Relaxed surfaces of As5GeCo4W2Ti2CaNa (Pm)

Miller indices refer to the conventional cell with roughly a = 6.8 Å, b = 3.9 Å, c = 10.4 Å, beta = 90.0°. A slab's termination, or an adsorbate's site, needn't be the most stable one. Unless it was free, the lattice is the bulk crystal's, which may come from another functional.

A (001) slab (5 As, 1 Ca, 4 Co, 1 Ge, 1 Na, 2 Ti and 2 W atoms), relaxed in r2SCAN with the first 6 atoms held:
16
Lattice="3.9175 0 0 0 6.7807 0 0 0 23.4065" pbc="T T F"
Ti 0 0.007 10.709
Ti 1.959 3.383 10.726
Co 0 2.261 11.847
Co 1.959 5.652 11.816
As 1.959 1.132 12.496
As 0 4.52 12.477
Na 1.959 1.144 7.552
Ca 0 4.498 7.666
As 0 2.251 9.417
As 1.959 5.66 9.388
W 0 2.245 14.188
W 1.959 5.668 14.173
Co 0 4.534 14.831
Co 1.959 1.129 14.856
Ge 1.959 3.401 15.707
As 0 6.78 15.871

A (001) slab (10 As, 2 Ca, 8 Co, 2 Ge, 2 Na, 4 Ti and 4 W atoms), relaxed in r2SCAN with the first 18 atoms held:
32
Lattice="3.9175 0 0 0 13.5615 0 0 0 25.4751" pbc="T T F"
Ti 0 0.007 10.709
Ti 1.959 3.383 10.726
Ti 0 6.787 10.709
Ti 1.959 10.164 10.726
Co 0 2.261 11.847
Co 1.959 5.652 11.816
Co 0 9.042 11.847
Co 1.959 12.432 11.816
As 1.959 1.132 12.496
As 0 4.52 12.477
As 1.959 7.913 12.496
As 0 11.301 12.477
W 0 2.268 14.203
W 1.959 5.644 14.163
W 0 9.049 14.203
W 1.959 12.425 14.163
Co 0 4.531 14.821
Co 0 11.312 14.821
Na 1.959 7.776 7.708
Ca 0 11.347 7.735
As 1.959 5.591 9.442
As 0 9.052 9.42
As 1.959 12.472 9.409
As 0 2.24 9.461
Co 1.959 1.124 14.867
Co 1.959 7.906 14.876
Ge 1.959 3.384 15.834
Ge 1.959 10.183 15.783
As 0 13.543 15.847
As 0 6.81 15.852
Ca 0 4.613 17.678
Na 1.959 0.959 17.784
